Relaxed structures from a DFT study of the C11b MoSi2(110) / 7 atomic planes of N-terminated rock-salt TiN(111) / C11b MoSi2(110) junction

They can include metastable forms and reference structures, such as a clean host or a free molecule. Learned potentials proposed many of the starting structures, and made any amorphous part.

The stack (30 Mo, 28 N, 60 Si and 21 Ti atoms), relaxed in r2SCAN under constraints:
139
Lattice="7.8514 0 0 -3.9257 6.8136 0 0 0 42" pbc="T T F"
Si 1.292 0 6.5
Mo 3.926 0 6.5
Si 6.559 0 6.5
Mo 0 2.271 6.5
Si 2.634 2.271 6.5
Si 5.218 2.271 6.5
Si -1.292 4.542 6.5
Si 1.292 4.542 6.5
Mo 3.926 4.542 6.5
Mo 0 0 8.761
Si 2.634 0 8.761
Si 5.218 0 8.761
Si -1.292 2.271 8.761
Si 1.292 2.271 8.761
Mo 3.926 2.271 8.761
Mo 0 4.542 8.761
Si 2.634 4.542 8.761
Si 5.218 4.542 8.761
Mo 3.926 0 11.012
Si 6.567 0.002 11.015
Mo 0 2.257 11.024
Si 2.637 2.274 11.027
Si 5.222 2.275 11.024
Si -1.296 4.538 11.022
Si 1.288 4.538 11.024
Mo 3.926 4.555 11.022
Si -2.64 6.813 11.015
Si 2.616 0.006 13.22
Si 1.311 6.806 13.216
Mo 0 0.003 13.331
Si -1.28 2.275 13.326
Si 1.289 2.282 13.291
Mo 3.928 2.301 13.267
Mo -0.003 4.515 13.26
Si 2.632 4.535 13.283
Si 5.212 4.541 13.314
Mo 0.002 6.808 15.314
Si 1.389 0.115 15.547
Si 2.718 2.273 15.535
Si 1.208 4.534 15.543
Si 2.527 6.684 15.539
Si 5.313 2.18 15.578
Mo 3.947 4.51 15.635
Si -1.394 4.648 15.574
Mo -0.031 2.307 15.699
N 3.319 2.93 17.144
N 2.888 5.879 17.138
N 1.052 0.893 17.157
N 6.15 2.028 17.223
N 0.65 3.884 17.176
N -2.232 4.795 17.204
N -0.009 6.801 17.422
Ti 7.275 0.658 18.37
Ti 4.457 1.594 18.357
Ti 1.718 2.571 18.383
Ti -1.082 3.584 18.364
Ti 3.926 4.54 18.438
Ti 1.138 5.532 18.382
Ti -1.653 6.455 18.39
N 5.618 0.32 19.602
N 2.819 1.296 19.615
N 0.008 2.26 19.576
N 5.068 3.24 19.599
N 2.247 4.206 19.588
N -0.56 5.181 19.621
N -3.357 6.169 19.606
Ti 1.13 0.968 20.835
Ti 6.176 1.938 20.844
Ti 3.37 2.938 20.839
Ti 0.592 3.887 20.791
Ti 2.815 5.811 20.83
Ti 0.009 6.811 20.825
Ti -2.259 4.862 20.878
N -1.106 3.568 22.048
N 7.291 0.639 22.054
N 4.492 1.615 22.067
N 1.691 2.58 22.064
N 3.937 4.543 22.081
N 1.117 5.509 22.07
N -1.674 6.489 22.094
Ti 2.259 4.208 23.231
Ti 5.654 0.341 23.312
Ti 2.835 1.278 23.3
Ti -0.014 2.294 23.279
Ti 5.047 3.216 23.287
Ti -0.584 5.164 23.305
Ti -3.385 6.178 23.286
N 6.194 1.948 24.247
N 0.035 6.721 24.446
N 1.207 1.042 24.512
N 3.297 2.87 24.531
N 0.565 3.954 24.465
N -2.317 4.865 24.493
N 2.866 5.819 24.525
Mo 2.238 4.238 26.034
Mo -1.635 6.442 25.97
Si 0.87 1.82 26.122
Si 3.658 2.065 26.13
Si -0.273 4.101 26.095
Si 4.977 4.214 26.126
Si 3.467 6.476 26.134
Si 0.872 6.569 26.091
Mo 6.183 1.941 26.355
Mo 2.26 1.933 28.338
Si -0.387 6.473 28.343
Si -0.357 1.929 28.449
Mo -1.663 4.234 28.409
Si 0.973 4.207 28.355
Si 3.553 4.214 28.386
Mo 2.257 6.448 28.402
Si -2.955 6.467 28.378
Si 4.874 1.942 28.452
Si -0.37 4.211 30.647
Mo 2.259 4.194 30.647
Si 4.897 4.211 30.645
Mo -1.666 6.492 30.645
Si 0.963 6.474 30.645
Si 3.549 6.474 30.642
Si 0.974 1.936 30.653
Si 3.544 1.934 30.654
Mo 6.185 1.935 30.657
Si -0.374 1.935 32.908
Mo 2.26 1.935 32.908
Si 4.893 1.935 32.908
Mo -1.666 4.206 32.908
Si 0.968 4.206 32.908
Si 3.552 4.206 32.908
Si -2.958 6.478 32.908
Si -0.374 6.478 32.908
Mo 2.26 6.478 32.908
Si 0.968 1.935 35.169
Si 3.552 1.935 35.169
Mo 6.185 1.935 35.169
Si -0.374 4.206 35.169
Mo 2.26 4.206 35.169
Si 4.893 4.206 35.169
Mo -1.666 6.478 35.169
Si 0.968 6.478 35.169
Si 3.552 6.478 35.169

The stack (30 Mo, 28 N, 60 Si and 21 Ti atoms), relaxed in r2SCAN under constraints:
139
Lattice="7.8514 0 0 -3.9257 6.8136 0 0 0 42" pbc="T T F"
Si 1.292 0 6.5
Mo 3.926 0 6.5
Si 6.559 0 6.5
Mo 0 2.271 6.5
Si 2.634 2.271 6.5
Si 5.218 2.271 6.5
Si -1.292 4.542 6.5
Si 1.292 4.542 6.5
Mo 3.926 4.542 6.5
Mo 0 0 8.761
Si 2.634 0 8.761
Si 5.218 0 8.761
Si -1.292 2.271 8.761
Si 1.292 2.271 8.761
Mo 3.926 2.271 8.761
Mo 0 4.542 8.761
Si 2.634 4.542 8.761
Si 5.218 4.542 8.761
Mo 3.926 0 11.012
Si 6.566 0.001 11.015
Mo -0.001 2.258 11.022
Si 2.637 2.276 11.023
Si 5.222 2.276 11.022
Si -1.296 4.538 11.024
Si 1.289 4.539 11.027
Mo 3.926 4.557 11.025
Si -2.641 6.812 11.015
Si 2.615 0.007 13.217
Si 1.309 6.808 13.221
Si -1.286 2.273 13.316
Si 1.294 2.278 13.28
Mo 3.928 2.299 13.259
Mo -0.003 4.512 13.268
Si 2.637 4.532 13.292
Si 5.206 4.538 13.326
Mo 3.926 6.811 13.332
Mo 3.923 0.008 15.315
Si 1.399 0.129 15.537
Si 2.716 2.283 15.537
Si 1.207 4.541 15.536
Si 2.537 6.7 15.548
Si 5.32 2.166 15.574
Mo -0.021 2.304 15.636
Si -1.389 4.636 15.583
Mo 3.952 4.504 15.698
N 1.041 0.937 17.135
N 0.615 3.882 17.147
N 6.159 2.02 17.204
N 3.28 2.929 17.176
N -2.221 4.786 17.226
N 2.877 5.917 17.155
N 3.944 0.011 17.421
Ti 5.597 0.347 18.404
Ti 2.8 1.262 18.357
Ti -0.015 2.271 18.438
Ti 5.009 3.232 18.364
Ti 2.228 4.252 18.367
Ti -0.527 5.215 18.371
Ti -3.337 6.175 18.384
N 7.295 0.649 19.597
N 4.48 1.633 19.613
N 1.69 2.615 19.589
N -1.129 3.576 19.609
N 3.925 4.546 19.576
N 1.118 5.506 19.617
N -1.679 6.5 19.611
Ti 3.933 0.002 20.822
Ti 1.103 0.99 20.825
Ti 6.19 1.941 20.845
Ti 3.36 2.929 20.848
Ti -2.242 4.873 20.835
Ti 2.808 5.86 20.799
Ti 0.56 3.885 20.871
N 5.603 0.317 22.081
N 2.813 1.299 22.057
N -0.002 2.282 22.073
N 5.047 3.246 22.06
N 2.249 4.24 22.054
N -0.557 5.199 22.094
N -3.354 6.169 22.062
Ti 7.308 0.66 23.233
Ti 4.494 1.669 23.314
Ti 1.697 2.584 23.267
Ti -1.147 3.57 23.287
Ti 3.895 4.531 23.3
Ti 1.14 5.493 23.304
Ti -1.641 6.513 23.306
N 3.35 2.921 24.249
N -2.263 4.96 24.445
N 4.013 0.003 24.494
N 1.135 0.912 24.466
N 6.253 1.995 24.535
N 0.491 3.828 24.515
N 2.752 5.863 24.523
Mo 7.314 0.627 26.034
Mo -0.585 5.241 25.972
Si 4.577 0.649 26.133
Si 1.974 0.766 26.096
Si 5.895 2.802 26.133
Si 0.831 3.045 26.122
Si 4.757 5.11 26.087
Si 2.16 5.204 26.135
Mo 3.37 2.924 26.355
Mo -0.558 2.935 28.338
Si -1.839 5.208 28.344
Mo 3.365 0.633 28.411
Si 0.728 0.659 28.354
Si 5.999 0.654 28.39
Si 2.059 2.937 28.45
Si 0.731 5.213 28.379
Mo 3.37 5.233 28.402
Si 4.679 2.925 28.454
Si 2.072 0.656 30.649
Si 4.656 0.656 30.647
Mo 7.294 0.674 30.648
Mo -0.559 5.189 30.646
Si 2.078 5.206 30.643
Si 4.664 5.207 30.646
Si 0.727 2.931 30.655
Mo 3.367 2.932 30.658
Si 6.008 2.933 30.655
Si 0.734 0.661 32.909
Mo 3.367 0.661 32.909
Si 6.001 0.661 32.909
Mo -0.558 2.932 32.909
Si 2.075 2.932 32.909
Si 4.659 2.932 32.909
Si -1.85 5.203 32.909
Si 0.734 5.203 32.909
Mo 3.367 5.203 32.909
Si 2.075 0.661 35.17
Si 4.659 0.661 35.17
Mo 7.293 0.661 35.17
Si 0.734 2.932 35.17
Mo 3.367 2.932 35.17
Si 6.001 2.932 35.17
Mo -0.558 5.203 35.17
Si 2.075 5.203 35.17
Si 4.659 5.203 35.17

One of the parted halves (15 Mo, 28 N, 30 Si and 21 Ti atoms), relaxed in r2SCAN with the first 18 atoms held:
94
Lattice="7.8514 0 0 -3.9257 6.8136 0 0 0 42" pbc="T T F"
Si 1.292 0 6.5
Mo 3.926 0 6.5
Si 6.559 0 6.5
Mo 0 2.271 6.5
Si 2.634 2.271 6.5
Si 5.218 2.271 6.5
Si -1.292 4.542 6.5
Si 1.292 4.542 6.5
Mo 3.926 4.542 6.5
Mo 0 0 8.761
Si 2.634 0 8.761
Si 5.218 0 8.761
Si -1.292 2.271 8.761
Si 1.292 2.271 8.761
Mo 3.926 2.271 8.761
Mo 0 4.542 8.761
Si 2.634 4.542 8.761
Si 5.218 4.542 8.761
Mo 3.926 -0.001 11.01
Si 6.566 0.001 11.015
Mo 0 2.256 11.023
Si 2.636 2.274 11.027
Si 5.222 2.274 11.025
Si -1.296 4.537 11.023
Si 1.289 4.537 11.024
Mo 3.926 4.554 11.021
Si -2.64 6.812 11.016
Si 2.616 0.004 13.219
Si 1.311 6.805 13.216
Mo 0 0 13.329
Si -1.281 2.274 13.328
Si 1.289 2.28 13.293
Mo 3.929 2.3 13.266
Mo -0.003 4.513 13.258
Si 2.631 4.534 13.282
Si 5.213 4.539 13.316
Mo 0.001 6.805 15.311
Si 1.388 0.109 15.547
Si 2.717 2.271 15.536
Si 1.208 4.531 15.545
Si 2.527 6.685 15.539
Si 5.312 2.178 15.583
Mo 3.946 4.506 15.637
Si -1.393 4.644 15.577
Mo -0.027 2.301 15.695
N 2.883 5.871 17.139
N 1.05 0.888 17.156
N 6.143 2.026 17.222
N 3.314 2.926 17.151
N 0.644 3.883 17.174
N -2.238 4.792 17.205
N -0.015 6.797 17.411
Ti 7.251 0.646 18.369
Ti 4.453 1.591 18.379
Ti 1.696 2.545 18.365
Ti -1.081 3.585 18.366
Ti 3.927 4.53 18.436
Ti 1.127 5.543 18.38
Ti -1.654 6.457 18.398
N 5.616 0.311 19.62
N 2.8 1.298 19.623
N 0.002 2.261 19.593
N 5.047 3.238 19.617
N 2.242 4.204 19.608
N -0.567 5.174 19.627
N -3.37 6.153 19.615
Ti 1.12 0.955 20.843
Ti 6.161 1.935 20.84
Ti 0.565 3.89 20.845
Ti 0.001 6.809 20.827
Ti 3.358 2.897 20.887
Ti -2.238 4.863 20.9
Ti 2.791 5.838 20.883
N 7.281 0.637 21.985
N 4.487 1.622 22.003
N 1.683 2.579 21.984
N -1.119 3.563 21.987
N 3.925 4.529 21.988
N 1.126 5.496 22.001
N -1.694 6.474 22.004
Ti 5.609 0.313 23.528
Ti 2.807 1.286 23.529
Ti 0.001 2.261 23.526
Ti 5.047 3.228 23.54
Ti 2.242 4.211 23.54
Ti -0.559 5.181 23.531
Ti -3.358 6.155 23.541
N 1.12 0.965 24.303
N 6.173 1.934 24.303
N 3.362 2.908 24.307
N 0.559 3.878 24.304
N -2.242 4.853 24.308
N 2.804 5.83 24.306
N 0 6.802 24.302

One of the parted halves (15 Mo and 30 Si atoms), relaxed in r2SCAN with the first 18 atoms held:
45
Lattice="7.8514 0 0 -3.9257 6.8136 0 0 0 42" pbc="T T F"
Si -0.374 1.935 32.908
Mo 2.26 1.935 32.908
Si 4.893 1.935 32.908
Mo -1.666 4.206 32.908
Si 0.968 4.206 32.908
Si 3.552 4.206 32.908
Si -2.958 6.478 32.908
Si -0.374 6.478 32.908
Mo 2.26 6.478 32.908
Si 0.968 1.935 35.169
Si 3.552 1.935 35.169
Mo 6.185 1.935 35.169
Si -0.374 4.206 35.169
Mo 2.26 4.206 35.169
Si 4.893 4.206 35.169
Mo -1.666 6.478 35.169
Si 0.968 6.478 35.169
Si 3.552 6.478 35.169
Si 0.98 1.932 26.136
Si 3.534 1.932 26.135
Si -0.39 4.204 26.135
Si 4.906 4.203 26.135
Si 0.981 6.476 26.135
Si 3.535 6.475 26.135
Mo 6.183 1.933 26.223
Mo 2.257 4.203 26.223
Mo -1.669 6.474 26.223
Si -0.38 1.933 28.366
Mo 2.258 1.933 28.412
Si 4.895 1.933 28.367
Mo -1.667 4.204 28.413
Si 0.969 4.204 28.367
Si 3.546 4.204 28.366
Si -2.956 6.476 28.367
Si -0.379 6.475 28.366
Mo 2.258 6.475 28.412
Si 0.959 1.934 30.644
Si 3.559 1.934 30.644
Si -0.367 4.205 30.645
Si 4.885 4.205 30.644
Si 0.959 6.477 30.644
Si 3.559 6.476 30.644
Mo 6.185 1.934 30.659
Mo 2.259 4.205 30.659
Mo -1.667 6.477 30.659
